Relaxed point defects in Hf4N4AsTe (P-1)

Each is one defect in a periodic cell, named by the atoms that it adds and removes. Nearby atoms may have rearranged, and its site needn't be the most stable one. Unless it was free, the lattice is the bulk crystal's, which may come from another functional.

Hf in place of one N atom (As8Hf33N31Te8, charge +1, atomic moments summing to 1.5 μB), loosely relaxed in r2SCAN:
80
Lattice="-9.0459 -2.0034 -6.1987 -1.8122 10.0506 6.1925 9.0482 6.0401 -6.2115" pbc="T T T"
N 1.826 4.019 -9.598
N -1.777 4.031 -9.503
N -3.558 2.048 -9.106
N 0.026 6.04 -9.098
Hf -3.611 4.046 -8.406
Hf 0.067 4.054 -8.422
Hf -0.016 8.06 -8.431
As -1.821 12.784 -6.265
Te -5.431 1.016 -6.206
Te -1.794 4.55 -6.172
As -5.582 4.789 -6.186
As 1.938 4.785 -6.244
As 1.741 7.316 -6.196
Te 5.435 7.435 -6.19
Te -1.812 8.904 -6.178
Te 1.736 11.29 -6.24
Hf -3.805 4.001 -4.189
Hf -7.284 -0.029 -4.064
Hf 0.225 4.097 -4.121
Hf 3.684 12.054 -4.05
Hf -3.524 0.073 -4.043
Hf 3.685 4.009 -4.003
Hf 3.581 7.999 -3.964
Hf 7.278 8.007 -3.983
Hf -0.015 12.039 -4.007
Hf -3.559 12.101 -4.017
Hf -7.212 4.042 -3.926
Hf -3.621 8.024 -3.941
Hf 0.016 8.038 -3.948
N -0.018 2.131 -3.394
N -3.588 10.047 -3.368
N 3.63 10.035 -3.367
N -7.286 1.997 -3.344
N -0.028 5.977 -3.29
N 3.628 6.012 -3.298
N -7.253 6.074 -3.337
N 0.01 10.036 -3.282
N 7.225 10.017 -3.329
N -3.543 2.153 -3.172
N -3.587 5.866 -3.185
N -5.411 -0.021 -3.013
N 1.834 12.077 -2.964
N -9.07 4.035 -2.919
N 1.876 4.02 -2.938
N 5.43 8.025 -2.896
N 5.443 12.049 -2.894
N -1.8 12.078 -2.871
N -1.813 8.045 -2.808
N 1.798 8.022 -2.826
N -5.387 8.071 -2.822
N -5.441 3.982 -2.718
Hf -9.114 6.066 -2.305
Hf 1.847 14.085 -2.336
Hf 5.472 14.07 -2.31
Hf -5.584 1.848 -2.217
Hf -1.634 1.866 -2.185
Hf 1.814 2.013 -2.243
Hf 1.85 6.014 -2.188
Hf -5.491 6.123 -2.165
Hf 5.405 10.014 -2.226
Hf -5.324 10.114 -2.176
Hf -1.866 10.095 -2.164
Hf 1.839 10.084 -2.236
Hf -1.788 6.141 -2.127
Hf -3.622 3.931 -1.415
Te 3.647 13.222 -0.068
As 0.11 1.22 -0.033
Te 0.01 5.03 -0.025
As -3.629 6.21 0.008
As 3.659 9.312 0.029
As -3.606 10.082 -0.022
Te 0.102 10.996 -0.017
Hf -1.838 10.075 2.06
Hf -1.856 5.978 2.159
Hf 1.845 10.099 2.212
N -1.823 8.049 2.703
N -5.379 8.077 2.757
N 1.854 12.069 2.927
N -0.019 10.087 3.241
N -3.567 10.055 3.279

Hf in place of one N atom (As8Hf33N31Te8, charge +3, atomic moments summing to 1.5 μB), loosely relaxed in r2SCAN:
80
Lattice="-9.0459 -2.0034 -6.1987 -1.8122 10.0506 6.1925 9.0482 6.0401 -6.2115" pbc="T T T"
N 1.782 4.02 -9.584
N -1.795 4.036 -9.491
N -3.612 2.028 -9.093
N 3.643 6.041 -8.979
N 0.013 6.054 -9.021
Hf -3.642 4.027 -8.405
Hf 0.025 4.023 -8.399
Hf 0.001 8.091 -8.431
Hf 5.472 6.045 -7.633
Te 1.834 11.256 -6.26
Te -5.486 0.896 -6.196
Te -1.823 3.117 -6.197
As -5.434 4.795 -6.216
As 1.808 4.77 -6.221
As 1.826 7.321 -6.209
Te 5.43 8.706 -6.185
Te -1.806 8.938 -6.228
As -1.828 12.837 -6.238
Hf -3.618 0.024 -4.204
Hf -7.209 4.07 -4.056
Hf -0.043 12.043 -4.052
Hf -7.262 0.004 -3.951
Hf -3.624 4.01 -3.992
Hf 3.599 4.009 -3.965
Hf 0.063 4.063 -4.046
Hf -3.629 8.048 -4.022
Hf 3.591 8.02 -3.977
Hf 7.286 8.022 -3.954
Hf 0.036 8.056 -4.014
Hf -3.582 12.1 -3.982
Hf 3.662 12.106 -3.995
N -0.011 1.954 -3.354
N -7.214 6.043 -3.354
N -3.598 6.004 -3.404
N 0.014 6.042 -3.376
N 3.636 10.088 -3.386
N -7.272 2.043 -3.344
N 3.61 6.02 -3.337
N -3.617 10.065 -3.342
N 0.015 10.057 -3.326
N 7.24 10.053 -3.34
N 3.714 14.272 -3.169
N -3.513 1.817 -3.11
N -9.061 4.062 -2.971
N 1.83 12.094 -2.977
N -5.399 4.005 -2.933
N 1.791 3.992 -2.89
N -1.786 4.051 -2.926
N -5.395 8.045 -2.866
N -1.797 8.043 -2.918
N 5.432 8.027 -2.876
N 1.816 8.057 -2.856
N 5.444 12.044 -2.9
N -1.795 12.057 -2.899
Hf -9.046 6.04 -2.264
Hf -1.811 6.069 -2.262
Hf 1.849 10.07 -2.257
Hf 1.804 1.974 -2.228
Hf -5.569 2.069 -2.195
Hf -1.665 2.187 -2.154
Hf -5.383 6.046 -2.247
Hf 1.828 6.042 -2.224
Hf -1.82 10.039 -2.236
Hf 5.411 10.012 -2.232
Hf -5.381 10.074 -2.211
Hf 5.575 13.931 -2.193
Hf 1.685 14.019 -2.242
Te -0.009 5.188 -0.052
As 0.049 1.286 0.015
As -3.648 6.763 -0.025
As -3.577 9.291 -0.001
As 3.64 9.34 -0.027
Te 0.036 10.91 -0.036
Te 3.59 13.42 -0.006
Hf -1.807 6.001 2.15
Hf -1.696 10.066 2.103
Hf 1.884 10.049 2.193
N -1.832 8.083 2.8
N 1.832 12.044 2.906
N 0.029 10.037 3.258

Hf in place of one N atom (As8Hf33N31Te8, charge +5), relaxed in r2SCAN:
80
Lattice="-9.0459 -2.0034 -6.1987 -1.8122 10.0506 6.1925 9.0482 6.0401 -6.2115" pbc="T T T"
N 1.929 4.124 -9.689
N -1.795 4.042 -9.362
N -0.006 6.031 -9.1
N -3.609 1.998 -9.023
Hf 0.058 4.008 -8.451
Hf 0.045 8.07 -8.508
Hf -3.651 4.024 -8.368
N 4.3 6.03 -8.348
Hf 4.528 6.008 -6.389
As -5.385 4.767 -6.255
As 7.466 5.599 -6.31
Te -1.636 3.183 -6.223
As 1.998 4.773 -6.237
As 2.024 7.27 -6.233
Te -1.654 8.867 -6.239
Te -5.408 0.693 -6.144
Hf -7.506 -0.03 -4.217
Hf -3.504 0.005 -4.059
Hf -7.146 4.027 -4.118
Hf -3.581 4.043 -4.099
Hf 3.703 12.03 -4.09
Hf 0.048 3.986 -3.973
Hf 7.22 8.007 -3.956
Hf -3.584 8.053 -4.047
Hf 0.052 8.051 -3.97
Hf 0.103 11.994 -3.987
Hf -3.656 12.133 -3.957
Hf 3.618 3.898 -3.891
Hf 3.608 8.075 -3.913
N 3.68 5.991 -3.48
N -7.151 1.917 -3.426
N -3.553 1.981 -3.434
N -7.171 6.021 -3.445
N -3.548 6.029 -3.419
N 0.053 6.011 -3.398
N -0.024 1.901 -3.299
N 0.063 10.047 -3.286
N 7.256 10.046 -3.338
N -3.588 10.071 -3.347
N 3.644 10.078 -3.315
N -1.749 12.103 -3.052
N -8.98 3.999 -3.034
N -5.36 4.032 -2.967
N -1.766 4.004 -2.909
N -5.357 8.027 -2.908
N -1.752 8.053 -2.907
N 1.863 12.048 -2.937
N 5.432 12.05 -2.901
N 1.824 3.94 -2.841
N 1.841 8.039 -2.819
N 5.425 8.035 -2.843
Hf -5.4 2.072 -2.359
Hf -8.927 5.997 -2.399
Hf 1.843 14.025 -2.393
Hf -1.784 2.06 -2.259
Hf -1.781 6.049 -2.275
Hf 1.849 6.005 -2.269
Hf -5.316 6.052 -2.283
Hf -1.807 10.054 -2.252
Hf 5.41 14.03 -2.334
Hf 1.809 1.907 -2.193
Hf -5.329 10.004 -2.168
Hf 1.878 10.043 -2.172
Hf 5.434 10.035 -2.194
As -0.166 1.628 -0.051
Te -7.388 5.394 -0.088
Te 0.019 5.401 -0.06
As -3.612 6.715 -0.059
Te -3.713 2.848 0
As -3.538 9.255 -0.021
As 3.689 9.312 -0.019
Te 0.02 10.976 -0.014
Te 3.571 13.156 -0.027
Hf -1.744 10.033 2.104
Hf -1.814 6.01 2.176
Hf 1.899 10.06 2.16
N -5.384 8.045 2.712
N -1.834 8.059 2.901
N 1.854 11.983 2.984
N 0.044 10.003 3.242

Hf in place of one N atom (As8Hf33N31Te8, charge +7), relaxed in r2SCAN:
80
Lattice="-9.0459 -2.0034 -6.1987 -1.8122 10.0506 6.1925 9.0482 6.0401 -6.2115" pbc="T T T"
N 1.832 4.06 -9.582
N -1.787 4.026 -9.425
N -3.581 2.04 -9.108
N 0.005 6.053 -9.061
Hf -3.632 4.02 -8.35
Hf 0.058 4.018 -8.398
Hf -0.121 8.085 -8.447
As 1.867 4.752 -6.275
Te 1.866 11.182 -6.309
As -1.794 12.783 -6.276
Te -5.402 0.989 -6.181
As -5.501 4.804 -6.183
As 1.659 7.248 -6.159
Te 5.412 7.449 -6.234
Te -1.808 8.967 -6.25
Te -1.862 2.988 -6.038
Hf 0.294 4.035 -4.189
Hf -3.597 -0.198 -4.132
Hf -7.367 4.004 -4.062
Hf -3.731 4.179 -4.096
Hf -3.648 8.138 -4.102
Hf -7.315 -0.018 -4.044
Hf 3.7 4.023 -4.026
Hf 0.011 8.049 -4.025
Hf 3.592 12.015 -4.032
Hf -3.576 12.109 -4.011
Hf -0.022 12.055 -4.046
Hf 3.569 7.979 -3.942
Hf 7.261 7.985 -3.933
N -3.631 6.055 -3.523
N -0.075 5.902 -3.418
N -7.228 6.015 -3.416
N 0.008 10.034 -3.354
N 3.604 10.027 -3.387
N 7.178 10.048 -3.404
N -7.333 2.056 -3.325
N 0.062 2.093 -3.299
N 3.633 6.01 -3.283
N -3.599 10.091 -3.348
N -1.933 0.171 -2.975
N -9.118 4.066 -2.977
N -5.344 0.093 -2.935
N 1.89 4.008 -2.947
N -1.819 8.036 -2.935
N 1.763 7.994 -2.856
N 5.422 8.021 -2.855
N -5.418 8.095 -2.919
N -1.768 12.074 -2.913
N 1.807 12.079 -2.938
N 5.397 12.092 -2.922
N -5.13 3.814 -2.55
N -2.366 3.822 -2.378
Hf -9.119 6.085 -2.295
Hf -1.796 6.117 -2.338
Hf -5.52 6.194 -2.341
Hf -1.805 10.06 -2.252
Hf 1.794 14.077 -2.279
Hf 5.44 14.082 -2.279
Hf 1.898 2.018 -2.22
Hf 1.851 6.003 -2.2
Hf 1.817 10.049 -2.236
Hf 5.37 10.03 -2.235
Hf -5.381 10.103 -2.223
Hf -5.859 1.811 -2.009
Hf -1.438 1.912 -2.014
Hf -3.778 4.028 -0.98
Te -0.038 5.191 -0.06
As -3.642 6.595 -0.103
As -3.589 9.176 -0.068
Te 3.637 13.242 -0.063
As 0.141 1.208 0.026
As 3.596 9.342 -0.046
Te -0.045 10.992 -0.044
Hf -1.817 10.1 2.109
Hf 1.812 10.108 2.11
Hf -1.879 6.029 2.169
N -5.44 8.03 2.764
N -1.866 8.105 2.786
N 1.862 12.059 2.865
N 0.005 10.064 3.217

Hf in place of one N atom (As8Hf33N31Te8, charge -1), relaxed in r2SCAN:
80
Lattice="-9.0459 -2.0034 -6.1987 -1.8122 10.0506 6.1925 9.0482 6.0401 -6.2115" pbc="T T T"
N 1.831 4.023 -9.596
N -1.779 4.031 -9.499
N -3.565 2.049 -9.105
N 0.019 6.04 -9.102
Hf -3.616 4.046 -8.409
Hf 0.069 4.063 -8.424
Hf -0.006 8.068 -8.443
As -1.818 12.775 -6.257
Te -5.425 0.998 -6.21
Te -1.781 4.576 -6.191
As -5.606 4.792 -6.204
As 1.923 4.772 -6.235
As 1.726 7.321 -6.195
Te 5.436 7.446 -6.195
Te -1.83 8.885 -6.175
Te 1.731 11.254 -6.236
Hf -3.823 3.983 -4.234
Hf 0.176 4.097 -4.076
Hf 3.706 12.063 -4.063
Hf -7.272 -0.008 -4.047
Hf -3.526 0.1 -4.026
Hf 3.669 4.008 -3.997
Hf 3.587 8.001 -3.982
Hf 7.271 8.007 -3.997
Hf -0.01 12.043 -4.001
Hf -3.56 12.102 -4.009
Hf -7.176 4.05 -3.933
Hf -3.617 7.988 -3.911
Hf 0.015 8.032 -3.942
N -0.013 2.122 -3.387
N -3.589 10.048 -3.371
N 3.634 10.037 -3.376
N -7.292 1.999 -3.347
N -0.014 5.999 -3.279
N 3.624 6.013 -3.303
N -7.268 6.072 -3.33
N 0.012 10.043 -3.286
N 7.219 10.013 -3.335
N -3.537 2.152 -3.188
N -3.565 5.839 -3.161
N -5.404 -0.015 -3.007
N 1.84 12.082 -2.969
N -9.084 4.032 -2.927
N 1.867 4.022 -2.93
N 5.426 8.021 -2.901
N 5.443 12.048 -2.883
N -1.798 12.084 -2.867
N -5.436 3.985 -2.763
N 1.807 8.032 -2.83
N -5.387 8.063 -2.82
N -1.805 8.053 -2.804
Hf -9.108 6.045 -2.312
Hf 1.853 14.095 -2.341
Hf 5.47 14.081 -2.313
Hf -5.553 1.893 -2.205
Hf -1.657 1.891 -2.156
Hf 1.802 2.004 -2.247
Hf 1.842 6.018 -2.192
Hf 5.407 10.013 -2.234
Hf -5.32 10.102 -2.184
Hf -1.869 10.089 -2.169
Hf 1.845 10.087 -2.248
Hf -5.464 6.083 -2.142
Hf -1.793 6.136 -2.087
Hf -3.596 3.971 -1.503
Te 3.644 13.232 -0.064
As 0.123 1.212 -0.021
Te -0.005 4.966 -0.034
As -3.623 6.258 0.021
As 3.656 9.318 0.027
As -3.603 10.108 -0.025
Te 0.111 10.948 -0.017
Hf -1.868 5.978 2.149
Hf -1.847 10.083 2.079
Hf 1.852 10.079 2.23
N -1.831 8.05 2.707
N -5.375 8.076 2.76
N 1.851 12.066 2.924
N -3.568 10.06 3.289
N -0.024 10.083 3.252

Hf in place of one N atom (As8Hf33N31Te8, charge +2, atomic moments summing to 0.8 μB), loosely relaxed in r2SCAN:
80
Lattice="-9.0459 -2.0034 -6.1987 -1.8122 10.0506 6.1925 9.0482 6.0401 -6.2115" pbc="T T T"
N 1.834 4.035 -9.598
N -1.776 4.027 -9.504
N -3.54 2.033 -9.098
N 0.017 6.04 -9.094
Hf -3.603 4.039 -8.407
Hf 0.065 4.058 -8.421
Hf -0.05 8.059 -8.421
As 1.961 4.8 -6.271
As -1.817 12.789 -6.264
Te -5.408 1.065 -6.191
Te -1.799 4.516 -6.165
As -5.644 4.816 -6.225
As 1.733 7.324 -6.192
Te 5.432 7.428 -6.183
Te -1.823 8.91 -6.175
Te 1.735 11.284 -6.243
Hf -3.921 4.016 -4.297
Hf 0.301 4.082 -4.181
Hf -7.291 -0.016 -4.063
Hf 3.673 12.057 -4.052
Hf -3.509 0.086 -4.038
Hf 3.722 3.995 -4.005
Hf 0.012 8.031 -3.952
Hf 3.585 7.994 -3.964
Hf 7.272 8.007 -3.983
Hf -0.012 12.047 -4.005
Hf -3.55 12.099 -4.019
Hf -7.27 4.04 -3.933
Hf -3.593 8.038 -3.934
N -0.013 2.159 -3.384
N -3.577 10.032 -3.374
N 3.622 10.034 -3.37
N -7.327 2.001 -3.337
N -0.044 5.931 -3.305
N 3.642 6.003 -3.306
N -7.274 6.077 -3.332
N 0.008 10.028 -3.288
N 7.211 10.02 -3.336
N -3.48 2.324 -3.115
N -3.522 5.678 -3.146
N -5.391 0.029 -3.008
N 1.908 4.01 -2.956
N 1.833 12.085 -2.957
N -9.1 4.044 -2.902
N 5.429 8.023 -2.889
N -1.793 12.076 -2.87
N 5.432 12.059 -2.899
N -5.353 8.032 -2.824
N -1.818 8.024 -2.787
N 1.787 8.006 -2.838
N -5.493 3.977 -2.741
Hf -9.133 6.081 -2.298
Hf 1.852 14.108 -2.345
Hf 5.467 14.082 -2.314
Hf -5.652 1.878 -2.192
Hf 1.834 2.018 -2.233
Hf 1.859 5.999 -2.204
Hf -5.52 6.083 -2.176
Hf 5.395 10.017 -2.229
Hf -5.311 10.096 -2.169
Hf -1.853 10.096 -2.157
Hf 1.836 10.083 -2.241
Hf -1.592 1.873 -2.147
Hf -1.744 6.128 -2.092
Hf -3.642 3.899 -1.415
Te 3.654 13.218 -0.073
As 0.135 1.22 -0.022
Te 0.039 5.027 -0.013
As -3.635 6.156 0.005
As 3.661 9.321 0.033
As -3.608 10.065 -0.014
Te 0.102 11.014 -0.012
Hf -1.834 10.089 2.058
Hf -1.868 5.984 2.158
Hf 1.852 10.093 2.213
N -5.381 8.102 2.734
N -1.835 8.065 2.698
N 1.88 12.052 2.945
N -0.023 10.099 3.238
N -3.575 10.079 3.291

Hf in place of one N atom (As8Hf33N31Te8, charge +4, atomic moments summing to 0.7 μB), loosely relaxed in r2SCAN:
80
Lattice="-9.0459 -2.0034 -6.1987 -1.8122 10.0506 6.1925 9.0482 6.0401 -6.2115" pbc="T T T"
N 1.917 4.064 -9.627
N -1.786 4.034 -9.373
N 0.017 6.024 -9.073
N -3.606 1.991 -9.027
N 4.029 6.034 -8.528
Hf 0.054 8.078 -8.505
Hf -3.64 4.023 -8.399
Hf 0.062 3.981 -8.444
As -5.373 4.747 -6.277
As 7.419 5.632 -6.312
Hf 4.414 6.002 -6.335
Te -1.656 3.169 -6.217
As 1.918 4.768 -6.224
As 1.935 7.287 -6.23
Te -1.667 8.911 -6.241
Te -5.401 0.7 -6.14
Hf -7.398 -0.043 -4.086
Hf -7.136 4.023 -4.115
Hf -3.576 4.028 -4.085
Hf -3.58 8.051 -4.059
Hf 3.711 12.04 -4.078
Hf -3.588 0.015 -3.978
Hf 0.055 3.982 -3.971
Hf 7.256 8.005 -3.964
Hf 0.069 8.054 -3.981
Hf 3.639 8.076 -3.956
Hf 0.116 11.993 -3.976
Hf -3.658 12.123 -3.968
Hf 3.634 3.889 -3.918
N 3.71 5.989 -3.568
N -7.172 6.028 -3.454
N -7.163 1.959 -3.397
N -3.536 1.991 -3.369
N -3.54 6.028 -3.431
N 0.062 6.013 -3.404
N 7.272 10.043 -3.352
N -3.592 10.062 -3.352
N -0.022 1.905 -3.289
N 0.069 10.036 -3.277
N 3.667 10.078 -3.328
N -1.76 12.077 -3.055
N -8.986 4.012 -3.034
N -5.356 4.048 -2.992
N 1.881 12.024 -2.962
N -1.755 4.012 -2.899
N -5.353 8.024 -2.921
N -1.751 8.05 -2.926
N 5.443 8.031 -2.861
N 5.453 12.043 -2.901
N 1.841 3.943 -2.849
N 1.866 8.035 -2.847
Hf -8.926 6.005 -2.411
Hf -5.4 2.072 -2.295
Hf -5.309 6.046 -2.297
Hf 1.867 6.008 -2.303
Hf -1.776 6.054 -2.283
Hf -1.809 10.046 -2.257
Hf 1.856 14.014 -2.313
Hf 5.42 14.022 -2.317
Hf 1.811 1.906 -2.196
Hf -1.773 2.069 -2.222
Hf -5.325 9.996 -2.17
Hf 1.899 10.039 -2.189
Hf 5.448 10.03 -2.207
Te -7.387 5.428 -0.097
Te 0.033 5.464 -0.08
As -3.615 6.722 -0.066
As -0.097 1.608 -0.007
Te -3.705 2.867 -0.007
As -3.551 9.264 -0.015
As 3.693 9.296 -0.033
Te 0.022 10.991 -0.023
Te 3.578 13.133 -0.022
Hf -1.758 10.039 2.101
Hf 1.903 10.063 2.15
Hf -1.809 6.013 2.171
N -5.367 8.037 2.774
N -1.835 8.069 2.89
N 1.859 11.975 2.987
N 0.043 10.01 3.224

Hf in place of one N atom (As8Hf33N31Te8, charge +6, atomic moments summing to 0.7 μB), loosely relaxed in r2SCAN:
80
Lattice="-9.0459 -2.0034 -6.1987 -1.8122 10.0506 6.1925 9.0482 6.0401 -6.2115" pbc="T T T"
N 1.841 4.055 -9.575
N -1.781 4.02 -9.422
N -3.573 2.036 -9.109
N 0.001 6.041 -9.054
Hf -0.108 8.078 -8.452
Hf 0.065 4.022 -8.394
Hf -3.628 4.018 -8.348
As 1.892 4.773 -6.283
Te 1.94 11.147 -6.326
As -1.769 12.782 -6.271
Te -5.398 0.987 -6.181
As -5.518 4.82 -6.211
As 1.652 7.271 -6.159
Te 5.408 7.432 -6.231
Te -1.804 8.952 -6.244
Te -1.852 3.029 -6.044
Hf 0.31 4.044 -4.206
Hf -3.588 -0.193 -4.126
Hf -3.759 4.191 -4.106
Hf -3.641 8.131 -4.1
Hf -7.308 -0.012 -4.037
Hf -7.278 4.005 -4.019
Hf 3.709 4.023 -4.026
Hf 0.001 8.026 -4.007
Hf -0.021 12.05 -4.04
Hf 3.616 12.021 -4.031
Hf -3.568 12.105 -4.007
Hf 3.576 7.968 -3.948
Hf 7.258 7.977 -3.939
N -3.624 6.065 -3.525
N -0.091 5.883 -3.401
N -7.249 6.046 -3.421
N 0.008 10.026 -3.355
N 3.614 10.023 -3.396
N 7.185 10.045 -3.406
N -7.345 2.026 -3.322
N 0.035 2.126 -3.281
N 3.638 6.007 -3.28
N -3.588 10.09 -3.343
N -1.935 0.184 -2.955
N 1.899 4.013 -2.959
N -9.093 4.066 -2.975
N -5.334 0.091 -2.941
N -1.818 8.018 -2.907
N 1.764 7.987 -2.858
N -5.418 8.1 -2.942
N -1.758 12.071 -2.908
N 1.82 12.078 -2.947
N 5.413 12.092 -2.916
N 5.427 8.017 -2.849
N -5.278 3.859 -2.721
N -2.493 3.796 -2.354
Hf -5.516 6.179 -2.369
Hf -9.11 6.086 -2.307
Hf -1.826 6.081 -2.306
Hf 1.803 14.083 -2.281
Hf 5.454 14.081 -2.276
Hf 1.886 2.03 -2.214
Hf 1.848 5.998 -2.196
Hf -1.807 10.048 -2.243
Hf 1.824 10.047 -2.248
Hf 5.381 10.026 -2.24
Hf -5.375 10.095 -2.221
Hf -5.835 1.838 -2.023
Hf -1.478 1.946 -1.999
Hf -3.929 4.014 -0.942
As -3.57 6.588 -0.089
As -3.624 9.197 -0.066
As 3.592 9.356 -0.054
Te 3.649 13.234 -0.06
As 0.15 1.215 0.025
Te -0.012 5.131 -0.049
Te -0.05 10.982 -0.04
Hf -1.83 10.123 2.126
Hf 1.807 10.119 2.112
Hf -1.854 6.026 2.166
N -5.424 8.031 2.767
N -1.861 8.113 2.782
N 1.857 12.066 2.874
N -0.012 10.087 3.223

Hf in place of one Te atom (As8Hf33N32Te7, charge +2), loosely relaxed in r2SCAN:
80
Lattice="-9.0459 -2.0034 -6.1987 -1.8122 10.0506 6.1925 9.0482 6.0401 -6.2115" pbc="T T T"
N 1.843 4.012 -9.522
N -1.842 3.955 -9.392
N 0.022 6.004 -9.068
Hf -3.72 4.167 -8.456
Hf 0.042 8.07 -8.462
Hf 0.141 4.032 -8.412
N -4.048 2.011 -8.296
Hf -4.112 1.868 -6.293
Te 5.491 8.512 -6.278
As 1.599 4.711 -6.159
As 1.79 7.261 -6.226
Te -1.707 8.946 -6.236
Te 1.823 11.139 -6.227
As -1.693 12.908 -6.24
As -5.084 4.32 -6.136
Hf -3.635 8.069 -4.123
Hf 3.596 8.092 -4.054
Hf -3.326 12.187 -4.138
Hf -7.262 -0.053 -3.991
Hf -7.177 4.043 -3.961
Hf 7.262 8.042 -3.963
Hf 0.053 8.097 -3.986
Hf 0.104 12.026 -4.022
Hf 3.741 12.09 -4.044
Hf -3.522 -0.148 -3.923
Hf -3.699 4.097 -3.897
Hf 0.113 4.091 -3.899
Hf 3.567 4.002 -3.775
N -3.648 1.973 -3.643
N -3.638 10.188 -3.475
N -7.186 1.982 -3.396
N 0.027 2.016 -3.386
N -3.606 6.105 -3.366
N 3.628 6.078 -3.373
N 3.667 10.087 -3.38
N -7.179 6.047 -3.34
N 0.049 6.09 -3.287
N 7.28 10.032 -3.345
N 0.041 10.07 -3.293
N 3.684 14.023 -3.222
N -1.792 4.06 -2.974
N -5.389 -0.058 -2.896
N -8.991 4.021 -2.928
N -5.366 8.017 -2.911
N -1.808 8.092 -2.934
N 1.861 8.096 -2.85
N 5.428 8.102 -2.892
N -1.716 12.083 -2.925
N 1.864 12.091 -2.923
N 5.482 12.074 -2.867
N -5.389 4.02 -2.779
N 1.806 4.012 -2.734
Hf -1.787 2.025 -2.356
Hf -5.434 1.92 -2.278
Hf 1.773 1.884 -2.254
Hf -8.999 6.026 -2.267
Hf -5.316 9.963 -2.345
Hf -1.802 10.084 -2.266
Hf -5.341 6.074 -2.153
Hf -1.861 6.115 -2.224
Hf 1.82 6.125 -2.198
Hf 1.939 10.107 -2.182
Hf 5.394 10.081 -2.186
Hf 1.837 14.053 -2.199
Hf 5.537 14.071 -2.167
As -0.03 1.356 -0.021
Te 0.131 5.386 -0.002
As -3.562 6.507 -0.012
Te -7.175 9.296 -0.008
As 3.645 9.944 -0.033
As -3.694 10.667 -0.034
Te -0.029 10.76 -0.042
Te 3.529 14.107 0.111
Hf 1.918 10.021 2.109
Hf -1.841 6.02 2.172
Hf -1.809 10.028 2.16
N -1.778 8.025 2.844
N 1.851 12.025 2.826
N 0.019 10.02 3.224
N -3.575 10.032 3.346

Hf in place of one Te atom (As8Hf33N32Te7, charge +4), loosely relaxed in r2SCAN:
80
Lattice="-9.0459 -2.0034 -6.1987 -1.8122 10.0506 6.1925 9.0482 6.0401 -6.2115" pbc="T T T"
N 1.814 4.089 -9.496
N -1.816 4.092 -9.407
N -0.013 6.077 -9.049
N -3.565 2.044 -8.691
Hf 0.045 4.099 -8.369
Hf -3.664 4.193 -8.358
Hf -0.068 8.108 -8.412
Te -5.429 0.699 -6.194
Hf -2.752 1.866 -6.229
As 1.734 4.74 -6.182
As -5.404 4.839 -6.216
As 1.744 7.27 -6.161
Te -1.826 8.9 -6.217
Te 1.819 11.188 -6.222
As -1.825 12.851 -6.162
N -3.028 2.055 -4.303
Hf -3.675 4.166 -4.108
Hf -7.31 0.029 -3.952
Hf -7.226 4.026 -4.005
Hf 0.152 4.128 -4
Hf -3.628 8.049 -4.039
Hf 0.035 8.078 -4.003
Hf 3.611 8.094 -4.045
Hf 7.26 8.063 -4.004
Hf -0.035 12.095 -3.978
Hf 3.637 12.105 -4.014
Hf -3.587 -0.081 -3.891
Hf -3.596 12.153 -3.863
Hf 3.67 4.042 -3.847
N 0.071 2.044 -3.414
N -3.618 6.067 -3.371
N -3.64 10.063 -3.356
N 3.612 10.102 -3.369
N 7.223 10.074 -3.351
N -7.299 2.042 -3.269
N -7.22 5.996 -3.302
N 0.055 6.084 -3.326
N 3.672 6.071 -3.339
N -0.004 10.089 -3.325
N 3.61 14.085 -3.304
N -1.787 4.098 -3.068
N -5.321 3.903 -2.93
N -9.067 4.05 -2.93
N -5.427 7.973 -2.893
N -1.799 8.047 -2.924
N 1.837 8.096 -2.896
N 5.42 8.113 -2.943
N 1.798 12.125 -2.903
N 5.418 12.099 -2.894
N -5.349 0.138 -2.791
N 1.856 4.047 -2.831
N -1.823 12.101 -2.8
Hf -1.701 2.1 -2.44
Hf -1.805 6.055 -2.268
Hf -5.43 9.926 -2.299
Hf -1.806 10.035 -2.254
Hf 1.806 1.966 -2.243
Hf -9.063 6.013 -2.197
Hf -5.39 6 -2.215
Hf 1.865 6.115 -2.212
Hf 1.84 10.096 -2.236
Hf 5.394 10.087 -2.242
Hf 1.792 14.093 -2.2
Hf 5.474 14.094 -2.169
Hf -5.712 1.99 -2.006
Te -3.541 2.766 -0.121
As 0.07 1.322 -0.002
Te 0.03 5.311 -0.027
As -3.62 6.746 -0.046
As -3.656 9.396 0.011
As 3.609 9.366 -0.026
Te -0.032 10.801 -0.006
Te 3.573 13.433 0.063
Hf -1.849 6.047 2.189
Hf -1.791 10.019 2.226
Hf 1.826 9.983 2.193
N -1.829 8.05 2.88
N 1.827 12.03 2.852
N 0.012 10.019 3.315
N -3.634 10.083 3.386
